Relaxed crystal structures

Hf3Zn11 (Immm), relaxed in r2SCAN:
{"group": "Immm", "cell": {"a": 4.064, "b": 9.088, "c": 11.744}, "sites": [["Hf", "2a", 0, 0, 0], ["Hf", "4i", 0, 0, 0.2915], ["Zn", "2d", 0.5, 0, 0.5], ["Zn", "4h", 0, 0.177, 0.5], ["Zn", "8l", 0, 0.2813, 0.143], ["Zn", "8l", 0, 0.368, 0.3491]]}

Hf9Zn7 (Pm-3m), relaxed in r2SCAN:
{"group": "Pm-3m", "cell": {"a": 6.633}, "sites": [["Hf", "1a", 0, 0, 0], ["Hf", "8g", 0.2515, 0.2515, 0.2515], ["Zn", "1b", 0.5, 0.5, 0.5], ["Zn", "3c", 0, 0.5, 0.5], ["Zn", "3d", 0.5, 0, 0]]}

Hf3Zn2 (I4/mmm), relaxed in r2SCAN:
{"group": "I4/mmm", "cell": {"a": 3.236, "c": 17.934}, "sites": [["Hf", "2a", 0, 0, 0], ["Hf", "4e", 0, 0, 0.1935], ["Zn", "4e", 0, 0, 0.4054]]}

HfZn3 (Fm-3m), relaxed in r2SCAN:
{"group": "Fm-3m", "cell": {"a": 6.309}, "sites": [["Hf", "4a", 0, 0, 0], ["Zn", "4b", 0.5, 0.5, 0.5], ["Zn", "8c", 0.25, 0.25, 0.25]]}

TaZn3 (Fm-3m), no spin, relaxed in r2SCAN:
{"group": "Fm-3m", "cell": {"a": 6.207}, "sites": [["Ta", "4a", 0, 0, 0], ["Zn", "4b", 0.5, 0.5, 0.5], ["Zn", "8c", 0.25, 0.25, 0.25]]}

Hf5Zn4 (I4/mmm), relaxed in r2SCAN:
{"group": "I4/mmm", "cell": {"a": 3.274, "c": 30.675}, "sites": [["Hf", "2a", 0, 0, 0], ["Hf", "4e", 0, 0, 0.1076], ["Hf", "4e", 0, 0, 0.2174], ["Zn", "4e", 0, 0, 0.4465], ["Zn", "4e", 0, 0, 0.3391]]}

HfZn3 (P-3m1), relaxed in r2SCAN:
{"group": "P-3m1", "cell": {"a": 5.662, "c": 45.955}, "sites": [["Hf", "2d", "1/3", "2/3", 0.0244], ["Hf", "2d", "2/3", "1/3", 0.0716], ["Hf", "2c", 0, 0, 0.1253], ["Hf", "2d", "1/3", "2/3", 0.1721], ["Hf", "2d", "2/3", "1/3", 0.2255], ["Hf", "2c", 0, 0, 0.2725], ["Hf", "2d", "1/3", "2/3", 0.3258], ["Hf", "2d", "2/3", "1/3", 0.373], ["Hf", "2c", 0, 0, 0.4262], ["Hf", "2d", "1/3", "2/3", 0.4734], ["Zn", "6i", 0.8401, 0.1599, 0.0238], ["Zn", "6i", 0.1633, 0.8367, 0.0737], ["Zn", "6i", 0.5021, 0.4979, 0.1227], ["Zn", "6i", 0.8315, 0.1685, 0.1745], ["Zn", "6i", 0.1693, 0.8307, 0.2232], ["Zn", "6i", 0.4976, 0.5024, 0.2747], ["Zn", "6i", 0.8355, 0.1645, 0.3236], ["Zn", "6i", 0.1643, 0.8357, 0.3751], ["Zn", "6i", 0.5022, 0.4978, 0.424], ["Zn", "6i", 0.8311, 0.1689, 0.4755]]}

HfZn3 (R-3m), relaxed in r2SCAN:
{"group": "R-3m", "cell": {"a": 5.654, "c": 13.851}, "sites": [["Hf", "6c", 0, 0, 0.2556], ["Zn", "18h", 0.5025, 0.4975, 0.2475]]}

HfZn3 (I4/mmm), relaxed in r2SCAN:
{"group": "I4/mmm", "cell": {"a": 5.655, "c": 7.995}, "sites": [["Hf", "4e", 0, 0, 0.2395], ["Zn", "4d", 0, 0.5, 0.25], ["Zn", "8h", 0.257, 0.257, 0]]}

HfZn3 (Imma), relaxed in r2SCAN:
{"group": "Imma", "cell": {"a": 5.666, "b": 7.964, "c": 5.666}, "sites": [["Hf", "4e", 0, 0.25, 0.5136], ["Zn", "4e", 0, 0.25, 0.0089], ["Zn", "8g", 0.25, 0.0047, 0.25]]}

HfZn3 (P63/mmc), relaxed in r2SCAN:
{"group": "P6_3/mmc", "cell": {"a": 5.783, "c": 4.321}, "sites": [["Hf", "2c", "1/3", "2/3", 0.25], ["Zn", "6h", 0.842, 0.684, 0.25]]}

HfZn3 (Cmcm), relaxed in r2SCAN:
{"group": "Cmcm", "cell": {"a": 6.082, "b": 9.64, "c": 4.284}, "sites": [["Hf", "4c", 0, 0.3577, 0.25], ["Zn", "4c", 0, 0.8282, 0.25], ["Zn", "8g", 0.2146, 0.0892, 0.25]]}

HfZn3 (Cmcm), relaxed in r2SCAN:
{"group": "Cmcm", "cell": {"a": 4.176, "b": 9.685, "c": 6.193}, "sites": [["Hf", "4c", 0, 0.0881, 0.25], ["Zn", "4c", 0, 0.7989, 0.25], ["Zn", "8f", 0, 0.3778, 0.0514]]}
